Relaxed point defects in Ag2W2O7 (P-1)

Each is one defect in a periodic cell, named by the atoms that it adds and removes. Nearby atoms may have rearranged, and its site needn't be the most stable one. Unless it was free, the lattice is the bulk crystal's, which may come from another functional.

O in place of one Ag atom (Ag15O57W16, charge +1), loosely relaxed in r2SCAN:
88
Lattice="-6.4598 -2.1258 -7.4087 7.2828 4.6308 -7.0811 3.8479 -9.1143 -7.1842" pbc="T T T"
W 2.947 -7.697 -19.75
O 6.165 -5.023 -18.691
Ag 3.768 -4.367 -18.456
O 2.383 -7.05 -18.191
O 4.878 -3.594 -16.538
W 6.784 -3.415 -16.284
Ag 3.143 -6.309 -16.239
O 6.555 -5.656 -15.865
O 0.673 -5.424 -15.943
O 2.435 -3.362 -15.506
O 2.555 -8.198 -14.941
O 4.321 -1.363 -14.901
W 4.096 -3.063 -14.773
O -1.763 -10.271 -14.624
O 4.205 -5.366 -14.459
O -0.023 -3.33 -14.522
O 6.102 -3.479 -14.417
W 0.128 -5.693 -14.188
W 6.083 -5.854 -14.062
W 1.912 1.199 -14.105
O 0.051 -7.384 -14.049
O 1.829 -0.507 -13.905
O 1.755 -5.231 -13.356
O 7.76 -5.508 -13.322
O 3.504 1.617 -13.253
O 9.454 -3.405 -13.01
O 3.682 -3.287 -12.993
Ag 0.896 -2.355 -12.741
W -2.59 -5.41 -12.597
Ag 6.986 -2.411 -12.592
O -2.671 -7.127 -12.427
W 3.41 -5.465 -12.439
O -0.685 -5.165 -12.394
O 3.337 -7.192 -12.275
O 5.352 -5.294 -12.285
O -0.867 -0.306 -12.332
O 1.012 1.754 -12.317
O 5.141 -0.33 -12.217
Ag -1.745 -2.186 -11.198
Ag 4.323 -2.272 -11.085
O -0.265 -8.744 -11.003
O -3.113 -4.785 -11.006
O 2.92 -4.851 -10.846
O 1.754 -1.731 -10.835
O 4.66 1.978 -10.752
O 7.869 -1.723 -10.661
Ag 0.385 -4.338 -10.596
Ag 6.418 -4.389 -10.468
Ag 1.985 2.374 -10.461
O -0.328 -6.356 -9.514
O 1.374 0.651 -9.472
O 3.674 -8.364 -9.423
O 5.557 -6.304 -9.366
O -0.649 -1.279 -9.417
O 5.358 -1.384 -9.316
W 1.254 -1.107 -9.257
O 7.266 0.613 -9.263
Ag -2.283 -4.109 -9.083
W 7.242 -1.125 -9.103
Ag 3.787 -4.243 -8.933
Ag 5.565 2.633 -8.902
O -4.836 -3.258 -8.766
O 1.065 -3.251 -8.713
O 1.244 -8.382 -8.569
O -3.086 -1.171 -8.402
O 2.923 -1.298 -8.346
O 2.85 -6.124 -7.84
O 4.614 0.853 -7.686
W 2.851 -7.826 -7.614
W -1.449 -0.786 -7.59
W 4.538 -0.858 -7.501
O -1.343 -3.106 -7.307
O 0.486 -1.187 -7.25
O 4.679 -3.184 -7.183
O 6.429 3.59 -7.099
W 0.57 -3.501 -6.945
O 0.437 -5.21 -6.815
O 2.059 1.558 -6.749
O 2.21 -3.104 -6.15
O 3.999 -1.073 -5.764
O -1.881 -1.038 -5.825
Ag 1.447 -0.259 -5.435
W -2.103 -3.227 -5.273
O -0.191 -3.004 -5.127
Ag -1.144 -0.07 -3.994
O 2.282 0.436 -3.525
Ag 0.93 -2.195 -3.32
W 1.723 1.086 -1.957

O in place of one Ag atom (Ag15O57W16, charge -1, atomic moments summing to 1.9 μB), loosely relaxed in r2SCAN:
88
Lattice="-6.4598 -2.1258 -7.4087 7.2828 4.6308 -7.0811 3.8479 -9.1143 -7.1842" pbc="T T T"
W 2.96 -7.703 -19.722
Ag 3.769 -4.494 -18.33
O 2.424 -7.111 -18.128
O 4.879 -3.654 -16.544
W 6.788 -3.498 -16.356
Ag 3.295 -6.489 -16.203
O 0.643 -5.488 -15.868
O 6.596 -5.62 -15.779
O 2.433 -3.445 -15.528
O 4.258 -1.403 -14.885
O 2.539 -8.213 -14.806
W 4.103 -3.091 -14.748
O -1.761 -10.257 -14.525
O -0.083 -3.383 -14.491
O 4.183 -5.442 -14.412
O 6.015 -3.519 -14.356
W 1.857 1.192 -14.153
W 0.081 -5.68 -14.128
O 1.759 -0.531 -14.09
O -0.02 -7.389 -13.959
W 6.085 -5.817 -14.01
O 1.701 -5.269 -13.278
O 3.445 1.569 -13.272
O 7.744 -5.418 -13.239
O 3.592 -3.335 -12.99
O 9.542 -3.389 -12.875
Ag -0.828 -9.284 -12.762
Ag 1.101 -2.184 -12.827
Ag 6.916 -2.428 -12.576
W -2.676 -5.453 -12.538
W 3.391 -5.5 -12.403
O -0.917 -0.32 -12.393
W 5.135 1.356 -12.36
O -2.686 -7.192 -12.344
O -0.774 -5.189 -12.336
O 1.015 1.661 -12.344
O 3.346 -7.229 -12.229
O 5.317 -5.277 -12.225
O 5.113 -0.38 -12.233
Ag 4.349 -2.319 -11.083
Ag -1.975 -2.149 -11.106
O -3.264 -4.822 -11.011
O 0.102 -2.632 -11.034
O 0.016 -8.749 -10.852
O 2.192 -1.456 -10.948
O 2.923 -4.91 -10.8
O 4.583 1.911 -10.755
O 7.749 -1.791 -10.624
Ag 2.108 2.362 -10.489
Ag 6.416 -4.373 -10.444
Ag 0.099 -4.558 -10.343
O -0.362 -6.397 -9.469
W 1.157 -1.302 -9.48
O 1.103 0.446 -9.459
O 3.655 -8.258 -9.326
O 5.541 -6.25 -9.27
O 5.321 -1.474 -9.276
O -0.812 -1.309 -9.321
O 7.213 0.561 -9.226
W 5.572 -7.984 -9.086
W 7.216 -1.171 -9.036
Ag 3.749 -4.241 -8.916
Ag 5.498 2.565 -8.875
O -4.932 -3.162 -8.803
O 1.008 -3.314 -8.686
O 1.192 -8.298 -8.37
O 2.802 -1.378 -8.379
O -3.16 -1.112 -8.287
O 2.841 -6.088 -7.704
O 4.52 0.748 -7.706
W 2.788 -7.8 -7.544
W 4.408 -0.962 -7.533
W -1.438 -0.813 -7.513
O 4.637 -3.226 -7.157
O -1.388 -3.118 -7.225
O 0.422 -1.257 -7.186
O 6.382 3.647 -7.12
W 0.475 -3.522 -6.9
O 0.352 -5.238 -6.781
O 2.119 1.591 -6.66
O 2.16 -3.206 -6.146
O 3.898 -1.153 -5.773
O -1.98 -1.08 -5.75
Ag 1.421 -0.264 -5.417
O -0.23 -3.055 -5.048
Ag -1.194 -0.093 -3.895
O 2.326 0.543 -3.49
Ag 0.904 -2.196 -3.278

O in place of one Ag atom (Ag15O57W16, charge -3), loosely relaxed in r2SCAN:
88
Lattice="-6.4598 -2.1258 -7.4087 7.2828 4.6308 -7.0811 3.8479 -9.1143 -7.1842" pbc="T T T"
W 2.919 -7.695 -19.752
Ag 3.792 -4.532 -18.396
O 2.361 -7.09 -18.167
O 4.858 -3.713 -16.607
W 6.767 -3.472 -16.394
Ag 3.33 -6.633 -16.232
O 0.578 -5.548 -15.979
O 6.61 -5.617 -15.809
O 2.412 -3.562 -15.634
O 4.157 -1.446 -15.009
W 4.046 -3.135 -14.837
O 2.521 -8.153 -14.645
O -0.058 -3.489 -14.59
O -1.796 -10.26 -14.5
O 4.174 -5.488 -14.461
O 5.96 -3.517 -14.412
W 0.027 -5.73 -14.221
O -0.133 -7.436 -14.051
W 6.067 -5.822 -14.055
O 1.695 -0.536 -14.115
W 1.828 1.18 -14.147
O 1.698 -5.386 -13.404
O 7.702 -5.375 -13.268
O 3.401 1.502 -13.251
O 3.533 -3.361 -13.08
Ag 1.025 -2.33 -12.974
O 9.512 -3.377 -12.904
Ag -0.728 -9.372 -12.77
Ag 6.939 -2.379 -12.72
W 3.34 -5.51 -12.458
W -2.637 -5.418 -12.51
O -0.733 -5.208 -12.453
O -0.999 -0.304 -12.419
O 0.965 1.664 -12.359
O -2.678 -7.163 -12.342
O 5.279 -5.267 -12.279
O 5.124 -0.415 -12.344
W 5.128 1.337 -12.327
O 3.355 -7.225 -12.173
Ag 4.45 -2.392 -11.202
Ag -1.882 -2.187 -11.031
O 0.054 -8.705 -10.877
O 2.862 -4.852 -10.888
O -3.097 -4.801 -10.934
O 0.395 -2.367 -10.893
O 2.544 -1.155 -10.928
O 7.716 -1.836 -10.719
O 4.53 1.766 -10.695
Ag 6.4 -4.421 -10.523
Ag 2.133 2.321 -10.511
Ag 0.006 -4.437 -10.267
W 1.319 -1.249 -9.668
O 0.977 0.499 -9.608
O -0.471 -6.375 -9.499
O 3.641 -8.269 -9.312
O 5.488 -6.233 -9.265
O 5.283 -1.453 -9.342
O 7.252 0.503 -9.27
O -0.788 -1.239 -9.092
W 7.178 -1.235 -9.124
W 5.6 -7.961 -9.017
Ag 3.685 -4.231 -8.981
Ag 5.497 2.565 -8.901
O -4.931 -3.148 -8.792
O 1.142 -3.067 -8.533
O 1.152 -8.243 -8.383
O 2.796 -1.189 -8.312
O -3.197 -1.045 -8.197
O 2.851 -6.074 -7.731
O 4.669 0.763 -7.652
W 2.777 -7.788 -7.579
W 4.435 -0.946 -7.536
W -1.384 -0.773 -7.425
O 4.584 -3.221 -7.232
O -1.367 -3.093 -7.179
O 6.341 3.658 -7.144
O 0.451 -5.133 -6.804
W 0.501 -3.399 -6.843
O 0.341 -1.189 -6.77
O 2.145 1.582 -6.686
O 2.147 -3.101 -5.968
O 3.979 -1.153 -5.775
O -2.133 -1.169 -5.662
Ag 1.476 -0.19 -5.244
O -0.271 -3.102 -4.946
Ag -1.188 -0.139 -3.9
O 2.357 0.573 -3.42
Ag 0.939 -2.217 -3.23

O in place of one Ag atom (Ag15O57W16, charge -2, atomic moments summing to 0.9 μB), loosely relaxed in r2SCAN:
88
Lattice="-6.4598 -2.1258 -7.4087 7.2828 4.6308 -7.0811 3.8479 -9.1143 -7.1842" pbc="T T T"
W 2.943 -7.703 -19.742
Ag 3.822 -4.511 -18.384
O 2.387 -7.112 -18.151
O 4.869 -3.699 -16.576
W 6.78 -3.485 -16.368
Ag 3.322 -6.559 -16.235
O 0.595 -5.497 -15.936
O 6.612 -5.621 -15.8
O 2.424 -3.518 -15.585
O 4.198 -1.436 -14.945
O 2.529 -8.188 -14.751
W 4.074 -3.127 -14.797
O -1.763 -10.259 -14.517
O -0.072 -3.412 -14.536
O 4.186 -5.478 -14.446
O 5.988 -3.524 -14.381
W 0.05 -5.695 -14.181
W 1.838 1.184 -14.17
O 1.717 -0.535 -14.136
O -0.094 -7.403 -14.025
W 6.085 -5.826 -14.037
O 1.704 -5.342 -13.355
O 7.73 -5.386 -13.262
O 3.42 1.525 -13.283
O 3.563 -3.367 -13.039
O 9.549 -3.383 -12.884
Ag 1.124 -2.245 -12.865
Ag -0.744 -9.331 -12.774
Ag 6.925 -2.411 -12.647
W -2.649 -5.412 -12.527
W 3.37 -5.524 -12.44
O -0.755 -5.178 -12.424
O -0.964 -0.315 -12.421
O 0.994 1.646 -12.361
O -2.691 -7.151 -12.335
O 5.305 -5.288 -12.26
O 5.104 -0.395 -12.277
W 5.117 1.348 -12.349
O 3.358 -7.25 -12.221
Ag 4.391 -2.354 -11.141
O -3.15 -4.766 -10.972
Ag -1.945 -2.172 -11.037
O 2.302 -1.378 -11.02
O 0.045 -8.709 -10.865
O 0.253 -2.486 -10.946
O 2.922 -4.908 -10.847
O 7.734 -1.795 -10.685
O 4.525 1.857 -10.739
Ag 6.409 -4.388 -10.496
Ag 2.119 2.362 -10.52
Ag -0.12 -4.458 -10.22
W 1.227 -1.292 -9.58
O 1.052 0.458 -9.568
O -0.452 -6.386 -9.454
O 3.651 -8.252 -9.318
O 5.52 -6.232 -9.262
O 5.307 -1.443 -9.323
O -0.767 -1.315 -9.207
O 7.249 0.539 -9.246
W 5.591 -7.964 -9.056
W 7.203 -1.197 -9.09
Ag 3.733 -4.24 -8.963
Ag 5.491 2.577 -8.904
O -4.932 -3.151 -8.815
O 1.089 -3.154 -8.567
O 1.177 -8.251 -8.37
O 2.8 -1.261 -8.396
O -3.16 -1.086 -8.27
O 2.867 -6.073 -7.703
O 4.602 0.77 -7.694
W 2.792 -7.787 -7.56
W 4.428 -0.94 -7.549
W -1.404 -0.797 -7.465
O 4.601 -3.203 -7.216
O -1.381 -3.104 -7.198
O 6.361 3.661 -7.143
O 0.367 -1.208 -6.931
O 0.41 -5.18 -6.776
W 0.49 -3.453 -6.849
O 2.153 1.578 -6.684
O 2.146 -3.128 -6.033
O 3.928 -1.136 -5.797
O -2.091 -1.108 -5.725
Ag 1.446 -0.211 -5.316
O -0.272 -3.064 -4.981
Ag -1.205 -0.107 -3.896
O 2.337 0.575 -3.466
Ag 0.933 -2.205 -3.261

O in place of one W atom (Ag16O57W15, charge -2), loosely relaxed in r2SCAN:
88
Lattice="-6.4598 -2.1258 -7.4087 7.2828 4.6308 -7.0811 3.8479 -9.1143 -7.1842" pbc="T T T"
W 2.98 -7.716 -19.688
Ag 3.772 -4.5 -18.356
O 2.409 -7.16 -18.095
Ag 5.871 -6.496 -17.744
O 4.612 -3.811 -16.547
Ag 3.268 -6.401 -16.218
O 0.637 -5.5 -15.95
O 6.655 -5.841 -15.811
O 2.372 -3.411 -15.468
O 2.515 -8.231 -14.951
O 4.442 -1.475 -14.969
W 4.301 -3.203 -14.858
O -1.68 -10.276 -14.517
O -0.038 -3.412 -14.502
O 4.23 -5.509 -14.413
W 0.126 -5.713 -14.201
O 5.987 -3.65 -14.174
W 6.167 -5.804 -14.104
W 1.875 1.184 -14.098
O -0.044 -7.43 -14.043
O 1.847 -0.528 -13.927
O 1.724 -5.387 -13.372
O 3.494 1.633 -13.263
O 7.814 -5.443 -13.229
O 3.52 -3.43 -13.055
O 9.596 -3.393 -12.795
Ag 1.147 -2.486 -12.817
Ag -0.963 -9.085 -12.736
W -2.584 -5.395 -12.591
Ag 6.986 -2.516 -12.571
O -2.6 -7.133 -12.396
W 3.474 -5.457 -12.417
O -0.69 -5.128 -12.42
O 3.359 -7.213 -12.266
O -0.838 -0.339 -12.339
W 5.14 1.421 -12.333
O 1.058 1.675 -12.287
O 5.324 -5.313 -12.158
O 5.077 -0.307 -12.15
O 0.219 -8.101 -11.176
Ag 4.344 -2.343 -11.159
Ag -1.73 -2.227 -11.229
Ag 2.466 -8.978 -11.067
O -3.094 -4.775 -11.001
O 2.847 -4.877 -10.837
O 1.755 -1.744 -10.818
O 4.612 2.046 -10.762
O 7.806 -1.749 -10.659
Ag 0.491 -4.371 -10.629
Ag 6.409 -4.386 -10.456
O -0.325 -7.686 -10.001
O -0.498 -6.406 -9.899
O -0.677 -1.373 -9.396
O 1.257 0.606 -9.425
O 3.708 -8.291 -9.311
O 5.615 -6.285 -9.273
O 5.341 -1.438 -9.283
O 7.262 0.603 -9.263
W 1.229 -1.124 -9.243
Ag -2.32 -4.152 -9.042
W 7.306 -1.13 -9.049
Ag 3.752 -4.264 -8.934
Ag 5.29 2.862 -8.852
O -4.864 -3.247 -8.768
O 1.046 -3.325 -8.653
O -3.072 -1.225 -8.376
O 1.339 -8.351 -8.342
O 2.884 -1.314 -8.319
O 2.832 -6.068 -7.736
O 4.655 0.812 -7.693
W -1.447 -0.822 -7.576
W 2.773 -7.797 -7.529
W 4.538 -0.896 -7.536
O -1.362 -3.125 -7.268
O 4.642 -3.22 -7.173
O 0.458 -1.215 -7.211
O 6.444 3.617 -7.065
W 0.546 -3.527 -6.896
O 0.378 -5.23 -6.728
O 2.173 1.617 -6.55
O 2.183 -3.147 -6.088
O 4.003 -1.118 -5.772
O -1.963 -1.011 -5.822
Ag 1.318 -0.164 -5.381
O -0.228 -2.976 -5.089
O 2.273 0.466 -3.484
Ag 0.791 -2.105 -3.267
W 1.723 1.096 -1.907

O in place of one W atom (Ag16O57W15, charge -4, atomic moments summing to 1.7 μB), loosely relaxed in r2SCAN:
88
Lattice="-6.4598 -2.1258 -7.4087 7.2828 4.6308 -7.0811 3.8479 -9.1143 -7.1842" pbc="T T T"
W 2.976 -7.624 -19.658
Ag 3.588 -4.07 -18.513
O 2.511 -6.955 -18.108
O 4.886 -3.718 -16.612
O 0.695 -5.107 -16.467
W 6.778 -3.533 -16.388
O 6.624 -5.632 -15.718
Ag 2.254 -6.328 -15.61
O 2.466 -3.331 -15.637
O 4.333 -1.386 -15.043
O 2.679 -8.343 -14.897
W 4.085 -3.082 -14.82
O -1.748 -10.239 -14.577
O -0.031 -3.091 -14.603
O 4.2 -5.36 -14.37
O 6.039 -3.495 -14.426
O 0.177 -6.917 -14.279
W 1.838 1.162 -14.119
W 6.076 -5.782 -13.951
O 1.792 -0.54 -13.888
O 0.472 -7.763 -13.437
O 3.455 1.638 -13.303
O 7.783 -5.423 -13.194
O 1.798 -5.067 -13.225
O 3.658 -3.177 -13.049
O 9.554 -3.337 -12.94
W -2.299 -5.378 -12.69
Ag 1.064 -2.673 -12.728
Ag -1.127 -9.36 -12.639
O -2.331 -7.154 -12.563
Ag 6.819 -2.352 -12.604
W 3.319 -5.408 -12.414
W 5.134 1.333 -12.423
O 5.036 -0.407 -12.349
O 1.054 1.776 -12.343
O 3.282 -7.154 -12.192
O 5.375 -5.165 -12.221
O -0.852 -0.233 -12.218
O -0.672 -4.988 -12.109
Ag -1.638 -2.24 -11.217
O -3.175 -4.8 -11.147
Ag 4.226 -2.233 -11.028
O 0.039 -8.877 -10.856
O 7.816 -1.202 -10.926
O 3.032 -4.73 -10.758
O 1.775 -1.69 -10.849
O 4.617 1.871 -10.806
Ag 6.279 -4.232 -10.514
Ag 2.194 2.377 -10.457
Ag 0.506 -4.404 -10.439
O -0.373 -6.447 -9.547
O 3.68 -8.338 -9.377
O -0.659 -1.424 -9.379
O 5.282 -1.129 -9.39
O 1.192 0.6 -9.411
O 5.602 -6.306 -9.275
Ag -2.23 -4.192 -9.221
W 1.294 -1.131 -9.23
W 7.188 -1.081 -9.243
O 7.277 0.738 -9.16
Ag 5.615 2.507 -8.926
Ag 3.868 -4.116 -8.843
O -4.862 -3.227 -8.762
O 1.141 -3.3 -8.669
O 1.224 -8.325 -8.429
O -3.097 -1.179 -8.372
O 2.905 -1.214 -8.337
O 2.869 -6.106 -7.837
W 2.8 -7.81 -7.609
W -1.406 -0.94 -7.597
O 4.486 0.923 -7.637
W 4.614 -0.805 -7.449
O -1.365 -3.153 -7.344
O 0.498 -1.31 -7.19
O 4.518 -2.965 -7.146
O 6.414 3.645 -7.119
O 0.41 -5.289 -6.866
W 0.624 -3.571 -6.9
O 2.04 1.631 -6.573
O 2.173 -3.277 -6.063
O -1.919 -1.131 -5.83
O 3.981 -0.976 -5.714
Ag 1.528 -0.359 -5.418
O -0.264 -3.108 -5.133
Ag -1.185 -0.08 -3.99
O 2.302 0.5 -3.522
Ag 1.028 -2.339 -3.362
W 1.728 1.072 -1.946

O in place of one W atom (Ag16O57W15, charge -6), loosely relaxed in r2SCAN:
88
Lattice="-6.4598 -2.1258 -7.4087 7.2828 4.6308 -7.0811 3.8479 -9.1143 -7.1842" pbc="T T T"
W 2.989 -7.539 -19.661
Ag 3.555 -4.198 -18.421
O 2.506 -6.818 -18.14
O 4.862 -3.687 -16.574
O 0.624 -5.068 -16.41
W 6.77 -3.504 -16.379
O 6.605 -5.583 -15.684
O 2.449 -3.309 -15.59
Ag 1.664 -6.44 -15.101
O 4.313 -1.348 -15.058
O 2.887 -8.286 -15.046
W 4.078 -3.043 -14.798
O -1.718 -10.26 -14.664
O -0.035 -3.053 -14.582
O 0.137 -7.988 -14.482
O 6.034 -3.425 -14.402
O 4.195 -5.297 -14.322
W 1.878 1.208 -14.107
W 6.067 -5.722 -13.922
O 1.816 -0.491 -13.822
O 0.865 -8.961 -13.735
O 3.496 1.691 -13.306
O 7.78 -5.351 -13.188
O 1.769 -5.016 -13.163
O 9.584 -3.308 -12.995
O 3.638 -3.116 -13.027
Ag -1.264 -9.048 -12.745
W -2.338 -5.351 -12.679
Ag 1.046 -2.59 -12.703
Ag 6.819 -2.243 -12.605
O -2.491 -7.12 -12.532
W 3.321 -5.34 -12.383
O 5.001 -0.452 -12.419
W 5.186 1.302 -12.417
O 1.06 1.846 -12.346
O 5.377 -5.079 -12.194
O -0.867 -0.148 -12.185
O 3.294 -7.077 -12.143
O -0.706 -5.059 -12.057
Ag -1.637 -2.152 -11.18
O -3.218 -4.758 -11.148
Ag 4.187 -2.171 -10.983
O 7.841 -1.24 -10.868
O -0.053 -8.87 -10.849
O 1.772 -1.66 -10.799
O 4.621 1.771 -10.792
O 3.04 -4.652 -10.731
Ag 0.431 -4.318 -10.452
Ag 6.306 -4.179 -10.501
Ag 2.274 2.501 -10.537
O -0.377 -6.421 -9.558
O 5.533 -6.352 -9.531
O 3.664 -8.399 -9.401
O -0.638 -1.305 -9.363
O 5.269 -1.066 -9.359
O 1.326 0.68 -9.438
Ag -2.309 -4.09 -9.215
W 7.189 -1.068 -9.189
W 1.251 -1.044 -9.196
O 7.278 0.761 -9.156
Ag 5.649 2.49 -8.926
Ag 3.89 -4.07 -8.823
O -4.845 -3.275 -8.756
O 1.137 -3.271 -8.717
O -3.01 -1.255 -8.631
O 1.225 -8.304 -8.456
O 2.895 -1.191 -8.267
O 2.928 -6.11 -7.912
W 2.836 -7.814 -7.673
O 4.48 0.964 -7.576
W -1.513 -0.784 -7.496
O -1.354 -3.133 -7.35
W 4.586 -0.772 -7.433
O 0.484 -1.287 -7.206
O 4.564 -2.952 -7.12
O 6.428 3.654 -7.11
O 0.474 -5.29 -6.973
W 0.615 -3.556 -6.952
O 2.051 1.693 -6.515
O 2.171 -3.205 -6.13
O 4.027 -0.966 -5.672
O -1.568 -1.314 -5.643
Ag 1.49 -0.386 -5.481
O -0.215 -3.38 -5.114
Ag -1.038 -0.132 -3.98
O 2.19 0.373 -3.586
Ag 0.99 -2.328 -3.407
W 1.768 1.068 -2.001

O in place of one W atom (Ag16O57W15, charge -3, atomic moments summing to 0.9 μB), loosely relaxed in r2SCAN:
88
Lattice="-6.4598 -2.1258 -7.4087 7.2828 4.6308 -7.0811 3.8479 -9.1143 -7.1842" pbc="T T T"
W 2.994 -7.726 -19.672
Ag 3.818 -4.493 -18.344
O 2.415 -7.176 -18.082
Ag 5.895 -6.455 -17.747
O 4.571 -3.806 -16.479
Ag 3.296 -6.399 -16.214
O 0.643 -5.45 -15.969
O 6.649 -5.837 -15.777
O 2.348 -3.362 -15.43
O 2.507 -8.243 -14.951
O 4.434 -1.461 -14.924
W 4.298 -3.193 -14.82
O -1.666 -10.314 -14.519
O -0.049 -3.39 -14.502
O 4.229 -5.503 -14.388
W 0.118 -5.704 -14.222
O -0.057 -7.415 -14.132
W 6.165 -5.794 -14.07
O 5.982 -3.651 -14.119
W 1.874 1.165 -14.098
O 1.833 -0.548 -13.927
O 1.717 -5.405 -13.376
O 3.505 1.592 -13.272
O 7.82 -5.442 -13.206
O 3.505 -3.442 -13.014
O 9.616 -3.416 -12.781
Ag 1.148 -2.502 -12.806
Ag -0.919 -9.13 -12.739
W -2.593 -5.392 -12.609
Ag 7.012 -2.506 -12.551
O -2.645 -7.124 -12.429
W 3.462 -5.474 -12.407
O -0.705 -5.14 -12.449
O 3.382 -7.231 -12.288
O -0.842 -0.353 -12.336
W 5.149 1.402 -12.337
O 1.069 1.641 -12.281
O 5.103 -0.328 -12.159
O 5.314 -5.32 -12.128
O 0.284 -7.98 -11.293
Ag -1.729 -2.251 -11.228
Ag 2.423 -8.959 -11.055
Ag 4.355 -2.356 -11.149
O -3.107 -4.774 -11.016
O 2.835 -4.915 -10.821
O 1.765 -1.724 -10.823
O 4.607 2.008 -10.766
O 7.833 -1.706 -10.654
Ag 0.489 -4.389 -10.646
Ag 6.413 -4.387 -10.439
O -0.379 -7.661 -10.075
O -0.511 -6.355 -9.875
O -0.679 -1.377 -9.407
O 1.247 0.617 -9.419
O 3.706 -8.311 -9.309
O 5.612 -6.307 -9.281
O 5.341 -1.407 -9.292
O 7.254 0.636 -9.254
W 1.227 -1.114 -9.247
Ag -2.282 -4.206 -9.061
W 7.312 -1.1 -9.046
Ag 3.747 -4.275 -8.938
Ag 5.256 2.902 -8.864
O -4.871 -3.272 -8.77
O 1.056 -3.315 -8.664
O -3.07 -1.248 -8.381
O 1.343 -8.351 -8.313
O 2.883 -1.297 -8.331
O 2.853 -6.081 -7.732
O 4.644 0.833 -7.699
W -1.449 -0.836 -7.583
W 2.786 -7.809 -7.516
W 4.534 -0.877 -7.544
O -1.356 -3.145 -7.283
O 4.631 -3.198 -7.202
O 0.458 -1.217 -7.222
O 6.443 3.601 -7.06
W 0.552 -3.529 -6.912
O 0.407 -5.235 -6.737
O 2.176 1.624 -6.512
O 2.177 -3.116 -6.108
O 4.001 -1.102 -5.783
O -1.951 -1.047 -5.831
Ag 1.284 -0.152 -5.376
O -0.221 -2.989 -5.098
O 2.27 0.441 -3.478
Ag 0.761 -2.082 -3.278
W 1.715 1.076 -1.901

O in place of one W atom (Ag16O57W15, charge -5, atomic moments summing to 0.9 μB), loosely relaxed in r2SCAN:
88
Lattice="-6.4598 -2.1258 -7.4087 7.2828 4.6308 -7.0811 3.8479 -9.1143 -7.1842" pbc="T T T"
W 2.964 -7.586 -19.648
Ag 3.591 -4.165 -18.436
O 2.463 -6.908 -18.114
O 4.87 -3.654 -16.575
O 0.663 -5.089 -16.41
W 6.773 -3.469 -16.365
O 6.592 -5.574 -15.719
O 2.452 -3.313 -15.586
Ag 2.057 -6.267 -15.226
O 2.986 -8.284 -14.977
O 4.3 -1.34 -15.015
O 0.308 -7.629 -14.767
W 4.074 -3.039 -14.782
O -1.73 -10.249 -14.627
O -0.036 -3.078 -14.578
O 6.024 -3.44 -14.391
O 4.19 -5.309 -14.339
W 1.843 1.181 -14.096
O 0.758 -8.581 -13.922
W 6.068 -5.732 -13.949
O 1.798 -0.517 -13.822
O 3.455 1.69 -13.306
O 7.779 -5.377 -13.209
O 1.798 -5.058 -13.156
O 3.646 -3.137 -13.007
O 9.577 -3.325 -12.948
Ag -1.135 -9.187 -12.697
W -2.311 -5.409 -12.685
Ag 1.051 -2.623 -12.71
O -2.401 -7.186 -12.584
Ag 6.825 -2.288 -12.587
W 3.342 -5.367 -12.353
O 5.006 -0.395 -12.366
O 1.038 1.801 -12.324
O 5.385 -5.113 -12.206
O -0.887 -0.198 -12.207
O 3.321 -7.109 -12.131
O -0.681 -5.085 -12.08
Ag -1.63 -2.196 -11.179
O -3.178 -4.842 -11.136
Ag 4.21 -2.192 -10.991
O 0.005 -8.772 -10.85
O 7.836 -1.229 -10.882
O 1.757 -1.697 -10.802
O 4.608 1.889 -10.821
O 3.039 -4.693 -10.705
Ag 0.443 -4.337 -10.461
Ag 6.308 -4.217 -10.484
Ag 2.192 2.501 -10.508
O -0.384 -6.378 -9.485
O 5.509 -6.402 -9.489
O 3.638 -8.423 -9.371
O -0.661 -1.308 -9.357
O 5.27 -1.108 -9.36
O 1.324 0.641 -9.437
Ag -2.277 -4.139 -9.209
W 1.27 -1.082 -9.195
W 7.182 -1.081 -9.204
O 7.267 0.747 -9.146
Ag 5.63 2.477 -8.919
Ag 3.9 -4.098 -8.816
O -4.874 -3.278 -8.749
O 1.111 -3.283 -8.699
O -3.06 -1.237 -8.559
O 1.209 -8.302 -8.413
O 2.888 -1.225 -8.269
O 2.891 -6.116 -7.872
W 2.816 -7.818 -7.625
W -1.491 -0.77 -7.563
O 4.474 0.928 -7.595
W 4.593 -0.804 -7.416
O -1.383 -3.108 -7.346
O 0.464 -1.304 -7.196
O 4.555 -2.967 -7.125
O 6.411 3.646 -7.099
O 0.396 -5.26 -6.903
W 0.603 -3.536 -6.929
O 2.044 1.682 -6.558
O 2.169 -3.249 -6.104
O -1.779 -1.167 -5.76
O 4.017 -0.989 -5.665
Ag 1.48 -0.376 -5.485
W -2.132 -3.281 -5.353
O -0.253 -3.186 -5.119
Ag -1.127 -0.113 -3.983
O 2.204 0.346 -3.583
Ag 1.031 -2.359 -3.383
W 1.721 1.005 -2.006
